Relaxed surfaces of Ca3Al3NbSi2O14 (P321)

Miller indices refer to the conventional cell with roughly a = 8.0 Å, c = 4.9 Å. A slab's termination, or an adsorbate's site, needn't be the most stable one. Unless it was free, the lattice is the bulk crystal's, which may come from another functional.

A (10-10) slab (6 Al, 6 Ca, 2 Nb, 28 O and 4 Si atoms), relaxed in r2SCAN:
46
Lattice="4.9112 0 0 0 8.0111 0 0 0 29.2912" pbc="T T F"
O 2.898 6.989 7.648
Ca 4.824 6.206 8.367
O 3.147 1.438 8.859
Si 2.528 7.945 8.866
O 0.976 7.939 9.272
O 3.676 4.191 9.539
Al 2.728 2.724 9.883
O 3.354 7.24 10.192
O 1.174 5.378 10.256
O 1.062 2.622 10.434
Nb 0.024 4.135 11.042
Ca 0.012 0.613 11.193
Al 2.459 6.148 11.208
O 3.485 2.541 11.559
O 3.656 5.228 12.116
O 1.525 7.099 12.373
O 1.078 4.102 12.719
Al 2.412 2.978 12.919
O 1.552 1.484 13.381
O 3.81 0.003 13.538
Si 2.214 8.002 13.557
Ca 0.001 5.684 14.07
O 3.358 3.375 14.359
O 1.553 7.38 14.933
Ca 4.91 1.678 15.221
Si 2.698 3.996 15.734
O 1.101 4.009 15.753
O 3.359 5.489 15.91
Al 2.499 6.983 16.372
O 3.833 0.096 16.572
O 3.386 3.093 16.919
O 1.255 1.223 17.175
O 1.427 6.546 17.732
Al 2.452 2.143 18.083
Ca 4.899 4.618 18.098
Nb 4.887 0.13 18.249
O 3.85 6.628 18.857
O 3.737 1.373 19.036
O 1.557 3.234 19.099
Al 2.183 6.729 19.409
O 1.235 0.186 19.752
O 3.935 3.933 20.019
Si 2.384 3.94 20.425
O 1.765 5.443 20.432
Ca 0.088 2.201 20.925
O 2.013 2.984 21.643

A (11-21) slab (12 Al, 12 Ca, 4 Nb, 56 O and 8 Si atoms), relaxed in r2SCAN with the first 37 atoms held:
92
Lattice="9.3967 0 0 -0.8481 9.3583 0 0 0 27.3665" pbc="T T F"
O 8.094 4.01 11.429
Si 3.964 0.91 11.624
O 0.524 2.168 11.585
Ca 7.103 1.843 11.725
Ca 1.194 7.241 11.725
O 5.599 5.198 11.814
O 8.319 6.774 12.146
Al 7.293 5.345 12.283
Al 4.665 7.746 12.283
O 1.157 4.696 12.36
O 5.037 0.077 12.548
Ca 3.689 4.038 12.562
O 3.037 1.731 12.704
O 0.165 9.066 12.805
O 3.263 6.829 12.872
Al 1.311 1.436 12.998
Nb 7.7 8.43 13.039
O 5.995 7.494 13.415
O 8.086 0.899 13.648
O 5.695 2.806 13.718
O 7.431 4.879 13.991
O 0.941 2.432 14.406
Si 2.889 6.591 14.454
O 1.264 6.82 14.533
Si 6.531 3.72 14.728
O 3.091 4.978 14.69
Ca 4.609 0.692 14.83
Ca 0.274 4.653 14.83
O 8.166 8.008 14.918
O 2.338 0.225 15.25
Al 8.08 1.197 15.387
Al 0.463 8.155 15.387
O 3.724 7.506 15.464
O 7.604 2.887 15.652
Ca 6.255 6.848 15.666
O 5.604 4.541 15.809
O 3.58 2.517 15.909
O -0.307 6.277 7.735
O 1.337 8.624 7.896
O 5.337 1.311 8.233
O 3.826 5.863 8.448
Si 6.867 0.967 8.466
Si 0.503 7.377 8.537
O 6.283 8.778 8.527
O 2.908 3.028 8.678
Ca 8.05 4.572 8.718
O 7.994 1.985 8.821
Ca 3.338 8.155 8.771
Al 4.557 2.705 9.129
O 5.771 3.972 9.07
Ca 1.439 1.095 9.21
Al 2.352 4.793 9.215
O 1.608 6.556 9.508
O -0.446 8.258 9.62
O 0.724 4.059 9.746
O 6.898 6.297 9.701
Al 7.239 7.999 9.845
Nb 5.048 5.617 9.888
O 3.091 0.018 10.623
O 3.444 4.702 10.595
O 4.649 7.49 10.557
O 4.85 2.023 10.808
Si 0.348 3.786 11.308
O 6.922 9.012 11.306
O 6.71 0.218 15.966
Nb 1.575 1.877 16.148
Al 3.9 4.263 16.058
O -0.027 0.936 16.551
O 1.234 3.688 16.809
O 0.576 7.724 17.114
O 3.562 5.356 17.388
O 7.792 6.01 17.389
Si 6.34 0.048 17.556
O 4.718 0.332 17.575
Ca 2.909 7.526 17.716
Al 3.89 1.864 17.76
O 5.628 7.793 17.866
O 2.224 1.384 17.975
Si -0.294 6.765 18.094
Ca 7.122 3.422 18.202
O 4.85 3.137 18.337
O 7.173 1.01 18.49
Al 1.047 4.005 18.641
O 0.733 5.736 18.718
Al 6.717 6.727 18.739
Ca -0.01 0.825 18.893
O -0.265 2.992 19.065
Nb 4.022 4.945 19.185
O 8.2 7.654 19.171
O 6.007 5.306 19.414
O 2.542 3.861 19.597
O 3.544 6.597 19.688

A (20-21) slab (12 Al, 12 Ca, 4 Nb, 56 O and 8 Si atoms), relaxed in r2SCAN with the first 42 atoms held:
92
Lattice="8.0111 0 0 4.0056 12.0255 0 0 0 27.7092" pbc="T T F"
O 8.86 3.358 11.479
O 4.653 7.19 11.498
O 4.006 9.822 11.699
Al 1.95 2.015 11.847
O 8.011 6.232 11.994
O 0.849 0.671 12.214
O 8.658 8.864 12.196
O 3.822 0.072 12.402
Ca 6.316 10.34 12.828
Si 8.011 7.538 12.916
O 6.515 0.025 13.13
O 5.46 2.687 13.091
O 2.734 5.537 13.177
Al 5.033 7.053 13.226
Al 5.033 0.988 13.301
O 2.734 2.503 13.35
Nb 4.006 4.02 13.263
Ca 7.396 4.02 13.263
O 5.46 5.354 13.436
O 6.515 8.016 13.397
Si 8.011 0.503 13.61
Ca 10.322 9.725 13.699
O 3.822 7.969 14.125
O 8.86 7.369 14.313
O 4.653 11.202 14.331
O 8.011 1.808 14.532
Al 9.961 6.026 14.68
O 8.011 10.243 14.828
O 4.653 0.85 15.029
O 8.86 4.683 15.048
O 3.822 4.083 15.235
Ca 2.311 2.326 15.661
Si 8.011 11.549 15.75
O 5.46 6.698 15.924
O 6.515 4.036 15.963
O 10.745 9.548 16.01
Al 5.033 4.999 16.134
Nb 4.006 8.032 16.097
Ca 7.396 8.032 16.097
Al 5.033 11.064 16.06
O 2.509 0.002 16.23
O 2.734 6.515 16.183
O 7.209 11.168 8.622
Al 6.556 9.635 9.308
O 7.936 2.019 9.415
O 8.53 4.867 9.409
O 5.006 8.787 9.394
O 7.769 8.36 9.52
Si 8.009 3.461 10.033
Ca 6.811 6.314 10.011
O 9.455 10.723 10.231
O 10.559 8.002 10.292
Nb 7.837 11.961 10.26
Ca 7.356 0.036 10.405
O 2.835 1.565 10.407
Al 9.121 9.025 10.443
O 5.412 1.257 10.493
O 6.479 3.966 10.59
Si 4.061 8.534 10.718
Al 5.152 2.893 10.843
O 6.647 10.505 10.817
Ca 2.115 5.609 10.878
O 3.861 3.989 11.299
Ca 6.421 1.775 16.288
Si 8.035 4.505 16.466
O 5.48 9.448 16.636
O 7.95 0.064 17.003
O 8.888 11.379 17.098
O 8.771 3.212 17.219
O 7.982 5.863 17.305
Al 9.899 10.004 17.553
O 4.478 4.576 17.742
O 8.851 8.65 17.859
O 3.748 8.246 18.104
O 5.525 2 18.289
Al 5.243 9.084 18.466
Ca 10.043 6.406 18.586
Si 4.708 3.354 18.832
Nb 7.972 0.008 18.872
O 6.511 8.041 18.89
O 3.172 2.592 18.959
Al 1.457 3.091 18.962
O 10.434 11.005 19.039
Ca 4.203 0.225 19.141
O 5.223 10.724 19.112
Si 8.015 8.636 19.349
O 0.586 1.601 19.545
O 9.134 4.61 19.604
Ca 7.13 5.559 19.711
O 7.9 10.15 19.805
O 5.461 4.029 20.057
O 8.656 7.399 20.119

A (21-31) slab (15 Al, 15 Ca, 5 Nb, 70 O and 10 Si atoms), relaxed in r2SCAN with the first 46 atoms held:
115
Lattice="9.3967 0 0 1.7187 12.558 0 0 0 27.7224" pbc="T T F"
O 3.037 3.896 11.668
Ca 3.761 12.483 11.671
O 5.037 2.255 11.925
Al 1.311 3.683 12.026
Al 5.513 0.553 12.086
O 7.431 7.265 12.136
Si 2.889 9.038 12.162
O 10.661 9.28 12.182
O 10.886 12.134 12.193
O 1.014 1.96 12.266
O 8.166 10.525 12.261
O 5.695 5.188 12.384
Nb 8.549 1.402 12.649
Al 9.86 10.784 12.68
O 8.086 3.323 12.788
O 3.091 7.533 12.789
O 3.724 10.174 12.914
O 5.83 12.367 12.883
Ca 9.67 7.253 13.005
O 0.941 4.997 13.144
Si 6.531 6.324 13.137
O 6.843 0.589 13.245
Ca 6.255 9.587 13.273
Ca 4.609 3.415 13.984
O 5.604 7.386 13.981
O 7.604 5.745 14.238
Al 3.878 7.173 14.339
Al 8.08 4.043 14.4
O 9.998 10.755 14.45
O 2.112 0.212 14.495
O 2.338 3.066 14.506
Si 5.455 12.528 14.475
O 9.014 1.457 14.574
O 3.58 5.45 14.579
O 8.262 8.678 14.698
Al 1.311 1.716 14.993
Nb 1.719 4.892 14.963
O 1.256 6.813 15.101
O 5.658 11.023 15.102
O 4.572 1.106 15.228
O 6.678 3.299 15.197
Ca 2.84 10.743 15.318
O 3.508 8.487 15.457
Si 9.097 9.814 15.45
Ca 7.103 0.519 15.586
O 9.41 4.079 15.558
O 4.076 12.311 7.439
O 2.424 10.151 8.103
O 7.077 10.751 8.496
Si 3.304 11.416 8.484
Ca 4.127 0.135 8.59
Ca 10.598 8.949 9.379
O 4.505 10.88 9.572
O 2.53 12.452 9.589
O 5.441 7.468 9.696
O 8.394 8.607 9.811
O 4.833 3.863 9.867
O 7.895 5.88 9.911
Al 4.825 9.182 9.93
O 9.628 10.968 9.994
Si 9.434 5.586 10.134
Nb 7.722 10.509 10.139
O 3.206 1.574 10.204
O 1.22 6.599 10.208
Al 10.38 12.468 10.241
Al 7.091 7.6 10.365
O 7.283 12.418 10.505
O 9.7 4.097 10.582
O 3.254 8.748 10.608
Ca 3.967 5.958 10.692
O 7.949 1.44 10.78
Si 3.969 2.838 10.773
Ca 6.881 3.714 10.801
O 6.212 9.421 10.996
O 8.177 10.888 16.285
Ca 7.194 6.869 16.358
O 10.202 9.306 16.549
Al 3.948 5.245 16.618
Al 6.468 10.67 16.632
Al 1.163 7.588 16.705
O 1.415 1.777 16.762
Si 6.385 3.481 16.797
O 4.748 3.731 16.806
O 4.901 6.64 16.789
O 2.269 4.918 16.871
O 6.189 9 17.159
O 8.661 0.126 17.446
O 7.244 4.654 17.393
Nb 4.128 8.443 17.354
Ca 3.759 1.646 17.46
O 6.533 1.985 17.463
O 9.21 6.807 17.472
O 3.78 10.343 17.459
O 6.157 12.04 17.67
Si 0.565 1.04 17.936
O 2.509 7.603 17.871
Ca 9.461 4.354 17.992
Al 7.579 1.159 18.604
O 1.661 0.246 18.752
O 9.068 2.128 18.801
Ca 9.616 10.444 18.883
Al 6.461 8.744 19.014
O 7.309 7.261 19.119
Si 8.919 6.99 19.157
O 4.713 8.398 19.222
Al 3.609 11.119 19.171
O 7.37 10.17 19.33
Nb 6.584 12.096 19.532
O 4.429 1.289 19.567
O 9.702 8.309 19.64
O 8.581 12.524 19.603
O 9.462 5.634 19.765
O 2.261 10.294 19.807
Ca 2.416 8.188 20.145
O 5.053 11.217 20.182
